Relaxed structures: F-43m BP(100) on Fm-3m LiF(100)

4 cells of BP(100) on 5 of LiF(100), with [01-1] along [01-3]; the film is strained by −2.0% and −2.0% in the plane and +1.2% along its normal. The learned potential PET-MAD placed the film on the substrate, for up to three pairs of terminations. DFT then relaxed up to 6 Å on each side of the interface, with the rest of the substrate held and the rest of the film rigid, and the same atoms of each slab alone.

The interface (40 B, 45 F, 45 Li and 40 P atoms), relaxed in r2SCAN+rVV10:
170
Lattice="2.8046 5.6093 0 -5.6093 2.8046 0 0 0 53.76" pbc="T T F"
F -1.398 1.402 6.86
Li -2.803 2.803 6.942
Li 0.001 2.803 6.942
F -4.202 4.207 6.86
F -1.398 4.207 6.86
F 1.407 4.207 6.86
Li -2.803 5.607 6.942
Li 0.001 5.607 6.942
F -1.398 7.011 6.86
Li -2.803 8.412 6.942
Li -1.398 1.404 8.875
F -5.607 2.804 8.886
F -2.802 2.804 8.886
F 0.003 2.804 8.886
Li -4.203 4.209 8.875
Li -1.398 4.209 8.875
Li 1.407 4.209 8.875
F -2.802 5.609 8.886
F 0.003 5.609 8.886
Li -1.398 7.013 8.875
Li 0 0 10.875
F -1.402 1.402 10.875
Li -2.805 2.805 10.875
Li 0 2.805 10.875
F -4.207 4.207 10.875
F -1.402 4.207 10.875
F 1.402 4.207 10.875
Li -2.805 5.609 10.875
Li 0 5.609 10.875
F -1.402 7.012 10.875
F 0 0 12.858
Li -1.402 1.402 12.858
F -2.805 2.805 12.858
F 0 2.805 12.858
Li -4.207 4.207 12.858
Li -1.402 4.207 12.858
Li 1.402 4.207 12.858
F -2.805 5.609 12.858
F 0 5.609 12.858
Li -1.402 7.012 12.858
Li 0 0 14.842
F -1.402 1.402 14.842
Li -2.805 2.805 14.842
Li 0 2.805 14.842
F -4.207 4.207 14.842
F -1.402 4.207 14.842
F 1.402 4.207 14.842
Li -2.805 5.609 14.842
Li 0 5.609 14.842
F -1.402 7.012 14.842
F 0 0 16.825
Li -1.402 1.402 16.825
F -2.805 2.805 16.825
F 0 2.805 16.825
Li -4.207 4.207 16.825
Li -1.402 4.207 16.825
Li 1.402 4.207 16.825
F -2.805 5.609 16.825
F 0 5.609 16.825
Li -1.402 7.012 16.825
Li 0 0 18.83
F -1.403 1.402 18.819
Li -2.813 2.794 18.815
Li 0.006 2.792 18.816
F -4.203 4.209 18.822
F -1.403 4.207 18.793
F 1.397 4.205 18.822
Li -2.812 5.622 18.816
Li 0.007 5.62 18.814
F -1.402 7.012 18.819
Li -1.403 4.209 20.676
F 0 0 20.805
Li -1.406 1.413 20.833
F -2.77 2.816 20.825
F -0.024 2.825 20.828
Li -4.177 4.197 20.821
Li 1.372 4.218 20.823
F -2.783 5.59 20.827
F -0.036 5.598 20.822
Li -1.402 6.998 20.835
F -4.115 4.186 22.732
F 1.307 4.232 22.735
Li 0.001 0.003 22.794
F -1.367 1.441 22.782
F -1.439 6.972 22.786
Li 0.121 2.668 22.888
Li -2.93 5.748 22.904
Li -2.907 2.69 22.96
Li 0.102 5.728 22.975
F -1.408 4.2 23.442
B -1.395 4.191 24.905
B -2.811 8.364 25.646
P 0.709 1.55 25.777
P -2.2 2.748 25.804
P -0.573 5.628 25.801
P -3.513 6.76 25.758
B -0.766 2.112 26.991
B -3.522 3.504 26.988
B 0.747 4.863 26.981
B -2.015 6.26 26.984
P 0.004 3.482 28.136
P -2.78 4.889 28.136
P 1.419 6.281 28.146
P -1.394 7.698 28.146
B -1.389 4.184 29.284
B -4.193 5.587 29.274
B 0.011 6.987 29.28
B -2.792 8.392 29.294
P -2.09 2.778 30.427
P -4.89 4.186 30.427
P -0.689 5.589 30.428
P -3.498 6.988 30.427
B -0.688 2.081 31.569
B -3.493 3.483 31.569
B 0.714 4.886 31.569
B -2.09 6.288 31.569
P 0.013 3.483 32.714
P -2.791 4.886 32.714
P 1.415 6.288 32.714
P -1.389 7.69 32.714
B -1.389 4.184 33.859
B -4.194 5.587 33.859
B 0.013 6.989 33.859
B -2.791 8.391 33.859
P -2.09 2.782 35.003
P -4.895 4.184 35.003
P -0.688 5.587 35.003
P -3.493 6.989 35.003
B -0.688 2.081 36.148
B -3.493 3.483 36.148
B 0.714 4.886 36.148
B -2.09 6.288 36.148
P 0.013 3.483 37.293
P -2.791 4.886 37.293
P 1.415 6.288 37.293
P -1.389 7.69 37.293
B -1.389 4.184 38.438
B -4.194 5.587 38.438
B 0.013 6.989 38.438
B -2.791 8.391 38.438
P -2.09 2.782 39.583
P -4.895 4.184 39.583
P -0.688 5.587 39.583
P -3.493 6.989 39.583
B -0.688 2.081 40.727
B -3.493 3.483 40.727
B 0.714 4.886 40.727
B -2.09 6.288 40.727
P 0.013 3.483 41.872
P -2.791 4.886 41.872
P 1.415 6.288 41.872
P -1.389 7.69 41.872
B -1.388 4.184 43.017
B -4.194 5.587 43.013
B 0.013 6.989 43.013
B -2.791 8.391 43.017
P -2.091 2.783 44.152
P -4.895 4.186 44.153
P -0.688 5.588 44.153
P -3.494 6.99 44.152
B -0.69 2.08 45.309
B -3.492 3.486 45.309
B 0.715 4.888 45.309
B -2.092 6.287 45.309
P -0.135 3.557 46.505
P -2.639 4.809 46.517
P 1.568 6.212 46.517
P -1.538 7.764 46.505
B -4.193 5.586 46.808
B 0.014 6.988 46.808

The strained slab of F-43m BP(100) alone (40 B and 40 P atoms), relaxed in r2SCAN+rVV10:
80
Lattice="2.8046 5.6093 0 -5.6093 2.8046 0 0 0 34.56" pbc="T T F"
B -1.394 4.179 6.697
B -2.797 8.385 6.697
P -2.174 2.621 6.883
P -4.823 4.333 6.885
P -0.616 5.737 6.885
P -3.576 6.827 6.883
B -0.692 2.08 8.129
B -3.496 3.482 8.129
B 0.711 4.884 8.128
B -2.094 6.287 8.129
P 0.01 3.482 9.27
P -2.796 4.885 9.27
P 1.412 6.287 9.27
P -1.393 7.689 9.27
B -1.393 4.183 10.414
B -4.198 5.585 10.416
B 0.009 6.987 10.416
B -2.796 8.39 10.414
P -2.094 2.781 11.557
P -4.899 4.183 11.557
P -0.692 5.585 11.557
P -3.497 6.988 11.557
B -0.692 2.08 12.7
B -3.497 3.482 12.7
B 0.71 4.885 12.7
B -2.094 6.287 12.7
P 0.009 3.482 13.844
P -2.795 4.885 13.844
P 1.411 6.287 13.844
P -1.393 7.689 13.844
B -1.393 4.183 14.989
B -4.198 5.586 14.989
B 0.009 6.988 14.989
B -2.795 8.39 14.989
P -2.094 2.781 16.134
P -4.899 4.183 16.134
P -0.692 5.586 16.134
P -3.497 6.988 16.134
B -0.692 2.08 17.279
B -3.497 3.482 17.279
B 0.71 4.885 17.279
B -2.094 6.287 17.279
P 0.009 3.482 18.424
P -2.795 4.885 18.424
P 1.411 6.287 18.424
P -1.393 7.689 18.424
B -1.393 4.183 19.569
B -4.198 5.586 19.569
B 0.009 6.988 19.569
B -2.795 8.39 19.569
P -2.094 2.781 20.713
P -4.899 4.183 20.713
P -0.692 5.586 20.713
P -3.497 6.988 20.713
B -0.692 2.08 21.858
B -3.497 3.482 21.858
B 0.71 4.885 21.858
B -2.094 6.287 21.858
P 0.009 3.482 23.003
P -2.795 4.885 23.003
P 1.411 6.287 23.003
P -1.393 7.689 23.003
B -1.392 4.183 24.148
B -4.198 5.586 24.143
B 0.009 6.988 24.143
B -2.795 8.39 24.148
P -2.095 2.782 25.283
P -4.899 4.185 25.284
P -0.692 5.587 25.284
P -3.498 6.988 25.283
B -0.694 2.079 26.44
B -3.496 3.485 26.44
B 0.711 4.887 26.44
B -2.096 6.286 26.44
P -0.139 3.556 27.636
P -2.643 4.808 27.647
P 1.564 6.211 27.647
P -1.542 7.763 27.636
B -4.197 5.585 27.939
B 0.01 6.987 27.939

The interface (40 B, 45 F, 45 Li and 40 P atoms), relaxed in r2SCAN+rVV10:
170
Lattice="2.8046 5.6093 0 -5.6093 2.8046 0 0 0 56" pbc="T T F"
F -1.398 1.402 7.034
F -4.202 4.207 7.034
F -1.398 4.207 7.034
F 1.407 4.207 7.034
F -1.398 7.011 7.034
Li -2.803 2.803 7.116
Li 0.001 2.803 7.116
Li -2.803 5.607 7.116
Li 0.001 5.607 7.116
Li -2.803 8.412 7.116
Li -1.398 1.404 9.05
Li -4.203 4.209 9.05
Li -1.398 4.209 9.05
Li 1.407 4.209 9.05
Li -1.398 7.013 9.05
F -5.607 2.804 9.06
F -2.802 2.804 9.06
F 0.003 2.804 9.06
F -2.802 5.609 9.06
F 0.003 5.609 9.06
Li 0 0 11.049
F -1.402 1.402 11.049
Li -2.805 2.805 11.049
Li 0 2.805 11.049
F -4.207 4.207 11.049
F -1.402 4.207 11.049
F 1.402 4.207 11.049
Li -2.805 5.609 11.049
Li 0 5.609 11.049
F -1.402 7.012 11.049
F 0 0 13.033
Li -1.402 1.402 13.033
F -2.805 2.805 13.033
F 0 2.805 13.033
Li -4.207 4.207 13.033
Li -1.402 4.207 13.033
Li 1.402 4.207 13.033
F -2.805 5.609 13.033
F 0 5.609 13.033
Li -1.402 7.012 13.033
Li 0 0 15.016
F -1.402 1.402 15.016
Li -2.805 2.805 15.016
Li 0 2.805 15.016
F -4.207 4.207 15.016
F -1.402 4.207 15.016
F 1.402 4.207 15.016
Li -2.805 5.609 15.016
Li 0 5.609 15.016
F -1.402 7.012 15.016
F 0 0 16.999
Li -1.402 1.402 16.999
F -2.805 2.805 16.999
F 0 2.805 16.999
Li -4.207 4.207 16.999
Li -1.402 4.207 16.999
Li 1.402 4.207 16.999
F -2.805 5.609 16.999
F 0 5.609 16.999
Li -1.402 7.012 16.999
F -1.401 1.405 18.991
Li -5.608 2.806 18.986
Li -2.803 2.807 18.987
Li 0.002 2.806 18.986
F -4.205 4.208 18.992
F -1.4 4.208 18.991
F 1.405 4.206 18.991
Li -2.803 5.609 18.987
Li 0.002 5.61 18.986
F -1.4 7.013 18.992
Li -1.395 1.41 20.981
F -5.606 2.808 20.972
F -2.798 2.814 20.983
F 0.005 2.807 20.981
Li -4.203 4.207 20.987
Li -1.398 4.211 20.988
Li 1.405 4.203 20.982
F -2.802 5.604 20.984
F 0.005 5.61 20.972
Li -1.399 7.014 20.98
Li -2.793 2.797 22.947
Li 0.006 2.807 22.946
Li 0.023 5.636 22.911
Li 2.792 5.589 22.917
F -1.388 1.411 22.971
F -4.201 4.204 23.019
F -1.39 4.215 23.026
F 1.403 4.205 22.977
Li -2.799 5.62 22.951
F -1.396 7.014 22.954
P -5.035 3.066 25.738
P -0.369 5.386 25.735
B -0.178 1.241 27.114
B -3.796 3.044 27.111
B 0.403 4.419 27.11
B -1.603 5.425 27.113
P 0.112 2.831 28.141
P -2.696 4.232 28.138
P 1.515 5.636 28.112
P -1.293 7.04 28.116
B -1.335 3.447 29.3
B -4.054 5.018 29.303
B 0.107 6.329 29.28
B -2.693 7.744 29.283
P -4.784 3.558 30.41
P -0.604 4.906 30.409
P -2.011 2.093 30.464
P -3.377 6.372 30.466
B -0.582 1.421 31.58
B -3.406 2.833 31.58
B 0.803 4.239 31.581
B -1.982 5.632 31.581
P 0.111 2.83 32.722
P -2.694 4.232 32.722
P 1.513 5.635 32.722
P -1.291 7.037 32.722
B -1.291 3.531 33.867
B -4.096 4.934 33.867
B 0.111 6.336 33.867
B -2.694 7.738 33.867
P -1.992 2.129 35.012
P -4.797 3.531 35.012
P -0.59 4.934 35.012
P -3.395 6.336 35.012
B -0.59 1.428 36.157
B -3.395 2.83 36.157
B 0.812 4.232 36.157
B -1.992 5.635 36.157
P 0.111 2.83 37.302
P -2.694 4.232 37.302
P 1.513 5.635 37.302
P -1.291 7.037 37.302
B -1.291 3.531 38.447
B -4.096 4.934 38.447
B 0.111 6.336 38.447
B -2.694 7.738 38.447
P -1.992 2.129 39.591
P -4.797 3.531 39.591
P -0.59 4.934 39.591
P -3.395 6.336 39.591
B -0.59 1.428 40.736
B -3.395 2.83 40.736
B 0.812 4.232 40.736
B -1.992 5.635 40.736
P 0.111 2.83 41.881
P -2.694 4.232 41.881
P 1.513 5.635 41.881
P -1.291 7.037 41.881
B -1.291 3.531 43.026
B -4.096 4.934 43.026
B 0.111 6.336 43.026
B -2.694 7.738 43.026
P -4.796 3.531 44.147
P -0.589 4.933 44.147
P -1.992 2.129 44.192
P -3.394 6.336 44.192
B -0.548 1.407 45.31
B -3.435 2.85 45.312
B 0.772 4.252 45.312
B -1.95 5.614 45.31
P 0.113 2.828 46.479
P -2.693 4.235 46.477
P 1.514 5.637 46.477
P -1.29 7.035 46.479
B -1.504 3.104 47.47
B -3.88 5.363 47.472
B 0.327 6.765 47.472
B -2.906 7.311 47.47
P -2.02 2.146 48.968
P -3.422 6.353 48.968

The strained slab of F-43m BP(100) alone (40 B and 40 P atoms), relaxed in r2SCAN+rVV10:
80
Lattice="2.8046 5.6093 0 -5.6093 2.8046 0 0 0 38.4" pbc="T T F"
P -5.049 3.01 7.602
P -0.843 4.413 7.602
B -0.179 1.18 8.993
B -3.827 3.004 8.992
B 0.38 4.406 8.993
B -1.581 5.387 8.993
P 0.17 2.776 10.021
P -2.758 4.239 10.021
P 1.449 5.642 10.021
P -1.233 6.983 10.021
B -1.304 3.488 11.138
B -2.707 7.695 11.137
B -4.065 4.977 11.23
B 0.142 6.379 11.23
P -4.793 3.522 12.303
P -0.586 4.924 12.303
P -1.978 2.14 12.363
P -3.381 6.347 12.363
B -0.57 1.424 13.475
B -3.396 2.837 13.475
B 0.811 4.239 13.475
B -1.973 5.631 13.475
P 0.12 2.831 14.618
P -2.685 4.234 14.618
P 1.522 5.636 14.618
P -1.283 7.038 14.618
B -1.282 3.532 15.763
B -4.087 4.935 15.763
B 0.12 6.337 15.763
B -2.685 7.739 15.763
P -1.984 2.13 16.908
P -4.788 3.532 16.908
P -0.581 4.935 16.908
P -3.386 6.337 16.908
B -0.581 1.429 18.053
B -3.386 2.831 18.053
B 0.821 4.234 18.053
B -1.984 5.636 18.053
P 0.12 2.831 19.198
P -2.685 4.234 19.198
P 1.522 5.636 19.198
P -1.283 7.038 19.198
B -1.282 3.532 20.342
B -4.087 4.935 20.342
B 0.12 6.337 20.342
B -2.685 7.739 20.342
P -1.984 2.13 21.487
P -4.788 3.532 21.487
P -0.581 4.935 21.487
P -3.386 6.337 21.487
B -0.581 1.429 22.632
B -3.386 2.831 22.632
B 0.821 4.234 22.632
B -1.984 5.636 22.632
P 0.12 2.831 23.777
P -2.685 4.234 23.777
P 1.522 5.636 23.777
P -1.283 7.038 23.777
B -1.282 3.532 24.922
B -4.087 4.935 24.922
B 0.12 6.337 24.922
B -2.685 7.739 24.922
P -4.787 3.532 26.043
P -0.58 4.935 26.043
P -1.983 2.131 26.087
P -3.385 6.338 26.087
B -0.539 1.408 27.206
B -3.426 2.851 27.208
B 0.781 4.253 27.208
B -1.942 5.615 27.206
P 0.121 2.829 28.374
P -2.684 4.236 28.373
P 1.523 5.638 28.373
P -1.281 7.036 28.374
B -1.495 3.106 29.366
B -3.871 5.364 29.368
B 0.336 6.766 29.368
B -2.898 7.312 29.366
P -2.011 2.147 30.863
P -3.413 6.354 30.863
